Relaxed structures: Fm-3m Ag(100) on P63mc CdBr2(0001) [4H polytype]

5 cells of Ag(100) on 3 of CdBr2(0001), with [001] along [11-20]; the film is strained by +1.6% and −2.3% in the plane and +0.6% along its normal. The learned potential PET-MAD placed the film on the substrate, for up to three pairs of terminations. DFT then relaxed up to 6 Å on each side of the interface, with the rest of the substrate held and the rest of the film rigid, and the same atoms of each slab alone.

The interface (Ag30Br24Cd12), relaxed in r2SCAN+rVV10:
66
Lattice="3.99 0 0 -1.995 10.3662 0 0 0 50.4" pbc="T T F"
Br 0 2.3 7.677
Br 1.995 5.755 7.677
Br 0 9.21 7.677
Cd 1.996 1.148 9.238
Cd 0.001 4.603 9.238
Cd 1.996 8.059 9.238
Br 1.995 3.451 10.799
Br 0 6.907 10.799
Br 1.995 10.362 10.799
Br 1.995 1.152 13.941
Br 0 4.607 13.941
Br 1.995 8.063 13.941
Cd 0 2.304 15.512
Cd 1.995 5.759 15.512
Cd 0 9.214 15.512
Br 0 0 17.083
Br 1.995 3.455 17.083
Br 0 6.911 17.083
Br 0 2.304 20.248
Br 1.995 5.759 20.248
Br 0 9.214 20.248
Cd 1.995 1.152 21.818
Cd 0 4.607 21.818
Cd 1.995 8.063 21.818
Br 0 0 23.389
Br 1.995 3.455 23.389
Br 0 6.911 23.389
Br 1.987 1.15 26.454
Br 0.002 4.606 26.46
Br 1.998 8.054 26.454
Cd -0.005 2.301 28.011
Cd 1.998 5.754 28.02
Cd 0.001 9.209 28.004
Br 2.003 3.447 29.602
Br 0.006 6.913 29.6
Br 1.985 10.362 29.59
Ag 3.208 0.009 32.564
Ag 1.216 2.082 32.572
Ag -0.77 4.157 32.572
Ag 1.225 6.227 32.572
Ag -0.778 8.304 32.572
Ag 1.226 0.01 34.575
Ag 3.216 2.081 34.576
Ag 1.214 4.158 34.581
Ag -0.78 6.227 34.581
Ag 1.222 8.304 34.577
Ag 3.216 0.007 36.608
Ag 1.22 2.08 36.608
Ag -0.777 4.154 36.61
Ag 1.219 6.234 36.61
Ag -0.774 8.304 36.608
Ag 1.22 0.009 38.669
Ag 3.215 2.083 38.669
Ag 1.22 4.156 38.669
Ag -0.775 6.229 38.669
Ag 1.22 8.302 38.669
Ag 3.211 0.006 40.73
Ag 1.216 2.079 40.73
Ag -0.779 4.152 40.73
Ag 1.216 6.226 40.73
Ag -0.779 8.299 40.73
Ag 1.215 0.007 42.751
Ag 3.21 2.081 42.751
Ag 1.215 4.154 42.751
Ag -0.78 6.227 42.751
Ag 1.215 8.3 42.751

The strained slab of Fm-3m Ag(100) alone (Ag30), relaxed in r2SCAN+rVV10:
30
Lattice="3.99 0 0 -1.995 10.3662 0 0 0 24" pbc="T T F"
Ag 3.217 0.009 6.914
Ag 1.222 2.083 6.914
Ag -0.773 4.156 6.914
Ag 1.222 6.229 6.914
Ag -0.773 8.303 6.914
Ag 1.222 0.009 8.932
Ag 3.217 2.082 8.932
Ag 1.222 4.156 8.932
Ag -0.773 6.229 8.932
Ag 1.223 8.302 8.932
Ag 3.218 0.009 10.964
Ag 1.223 2.082 10.964
Ag -0.772 4.155 10.964
Ag 1.223 6.229 10.964
Ag -0.772 8.302 10.964
Ag 1.224 0.009 13.027
Ag 3.219 2.082 13.027
Ag 1.224 4.156 13.027
Ag -0.771 6.229 13.027
Ag 1.224 8.302 13.027
Ag 3.216 0.006 15.089
Ag 1.221 2.079 15.089
Ag -0.774 4.152 15.089
Ag 1.221 6.225 15.089
Ag -0.774 8.299 15.089
Ag 1.22 0.007 17.109
Ag 3.215 2.081 17.109
Ag 1.22 4.154 17.109
Ag -0.775 6.227 17.109
Ag 1.22 8.3 17.109
